Relaxed structures from a DFT study of O on C's site next to interstitial F in SiC (P63mc); 4H polytype, on the quasi-cubic site of C

They can include metastable forms, forms that only their symmetry keeps from distorting, and reference structures, such as a clean host or a free molecule. Many lattices were held, and may come from another functional. Learned potentials proposed many of the starting structures, and made any amorphous part.

A supercell with the defect (79 C, 1 F, 1 O and 80 Si atoms, net moment 1 μB), relaxed in HSE06:
161
Lattice="-6.1558 10.6622 0 7.6948 -2.6655 -10.0772 -12.3116 -5.3311 0" pbc="T T T"
Si -6.143 -5.331 -10.062
Si -0.003 -5.335 -10.075
Si 4.615 -2.679 -10.066
Si -3.076 0.001 -10.076
Si -4.604 2.663 -10.074
F -9.961 2.208 -8.947
C -3.133 -5.403 -8.185
C -6.2 -5.27 -8.183
C -7.697 -2.661 -8.189
C -4.618 -2.669 -8.187
C -1.562 -2.684 -8.19
C 1.504 -2.661 -8.192
C 4.529 -2.659 -8.185
C -9.215 -0.08 -8.216
C -6.131 -0.011 -8.196
C -3.068 0.006 -8.187
C -0.011 0 -8.192
C 3.058 0.013 -8.188
C -7.601 2.687 -8.208
C -4.587 2.662 -8.187
C -1.521 2.688 -8.19
C 1.531 2.679 -8.187
C -6.166 5.329 -8.185
C -3.085 5.335 -8.187
C 0.025 5.417 -8.188
O -11.386 3.013 -7.653
Si -3.102 -3.583 -7.563
Si -0.02 -3.56 -7.564
Si -6.176 -3.523 -7.555
Si -7.673 -0.891 -7.55
Si -4.604 -0.89 -7.564
Si -1.547 -0.896 -7.564
Si 1.525 -0.884 -7.566
Si 4.59 -0.874 -7.559
Si -3.059 1.786 -7.559
Si 0.003 1.782 -7.565
Si 3.072 1.792 -7.562
Si -7.704 4.429 -7.555
Si -4.621 4.435 -7.558
Si -1.53 4.469 -7.561
Si 1.54 4.465 -7.562
Si -3.132 7.109 -7.561
Si -8.84 1.551 -7.459
Si -6.121 1.76 -7.548
Si -4.729 -6.111 -7.441
Si -0.159 7.148 -7.441
C -7.691 -6.223 -5.663
C -3.088 -3.558 -5.671
C -9.236 -3.55 -5.668
C -6.167 -3.543 -5.656
C -10.778 -0.875 -5.668
C -7.695 -0.891 -5.654
C -4.616 -0.888 -5.664
C -1.542 -0.89 -5.671
C 1.536 -0.89 -5.671
C -9.235 1.78 -5.661
C -6.145 1.779 -5.654
C -3.074 1.776 -5.661
C 0 1.779 -5.671
C -7.703 4.441 -5.657
C -4.62 4.44 -5.662
C -1.541 4.439 -5.663
C -6.166 7.104 -5.67
C -3.092 7.104 -5.667
C -12.362 1.748 -5.589
C -10.773 4.494 -5.589
Si -1.552 -2.67 -5.062
Si -0.002 0.002 -5.06
Si 3.082 0 -5.059
Si -10.794 2.677 -5.053
Si 1.539 2.679 -5.062
Si -4.622 7.991 -5.058
Si -6.169 -5.31 -5.011
Si -7.7 -2.661 -5.032
Si -4.622 -2.663 -5.041
Si -9.233 -0.005 -5.027
Si -6.156 0.002 -5.038
Si -3.078 0 -5.044
Si -7.684 2.669 -5.025
Si -4.611 2.666 -5.033
Si -1.538 2.663 -5.044
Si -9.226 5.345 -5.01
Si -6.16 5.329 -5.043
Si -3.081 5.328 -5.043
Si -0.01 5.316 -5.011
Si -1.566 7.998 -5.012
C -9.217 -5.335 -3.177
C -4.619 -2.666 -3.15
C -10.771 -2.647 -3.182
C 0.007 -0.005 -3.167
C -10.773 2.665 -3.154
C -6.156 5.329 -3.152
C -3.072 5.323 -3.155
C -7.712 7.985 -3.183
C -4.607 7.982 -3.177
C -7.698 -2.665 -3.142
C -12.312 -0.01 -3.131
C -9.235 0.001 -3.141
C -6.154 0 -3.146
C -3.075 -0.001 -3.148
C -13.86 2.667 -3.133
C -7.694 2.667 -3.141
C -4.613 2.665 -3.144
C -1.535 2.66 -3.147
C -12.315 5.336 -3.134
C -9.226 5.335 -3.129
Si -10.738 -4.42 -2.599
Si -6.16 8.844 -2.598
Si -7.689 -4.439 -2.517
Si -12.308 -1.782 -2.516
Si -9.235 -1.776 -2.517
Si -6.157 -1.777 -2.517
Si -3.079 -1.78 -2.527
Si -13.852 0.885 -2.514
Si -10.774 0.891 -2.515
Si -7.693 0.889 -2.517
Si -4.616 0.889 -2.517
Si -1.537 0.886 -2.532
Si -3.073 3.55 -2.516
Si -15.394 3.557 -2.522
Si -12.311 3.555 -2.516
Si -9.234 3.555 -2.516
Si -6.152 3.555 -2.515
Si -10.77 6.222 -2.513
Si -7.689 6.221 -2.515
Si -4.61 6.208 -2.531
C -10.715 -4.41 -0.741
C -6.156 8.822 -0.74
C -12.308 -1.781 -0.622
C -9.239 -1.782 -0.616
C -6.156 -1.777 -0.621
C -13.849 0.884 -0.623
C -10.771 0.89 -0.62
C -7.696 0.888 -0.623
C -4.608 0.888 -0.622
C -1.5 0.864 -0.592
C -3.067 3.54 -0.622
C -15.391 3.555 -0.626
C -12.306 3.554 -0.624
C -9.232 3.558 -0.621
C -6.154 3.555 -0.621
C -13.83 6.222 -0.628
C -10.764 6.223 -0.621
C -7.687 6.23 -0.617
C -4.604 6.198 -0.639
C -9.234 8.885 -0.629
Si 0.097 -0.055 -0.331
Si -10.782 -2.682 -0.011
Si -15.382 -0.009 0.001
Si -12.312 0 0
Si -9.238 -0.005 -0.002
Si -6.158 -0.001 -0.002
Si -13.845 2.661 -0.001
Si -7.696 2.665 -0.003
Si -4.615 2.666 0.001
Si -15.364 5.341 -0.022
Si -9.227 5.337 -0.002
Si -6.151 5.335 0
Si -10.775 7.996 -0.001
Si -7.689 8.013 -0.014
Si -4.614 7.966 -0.026
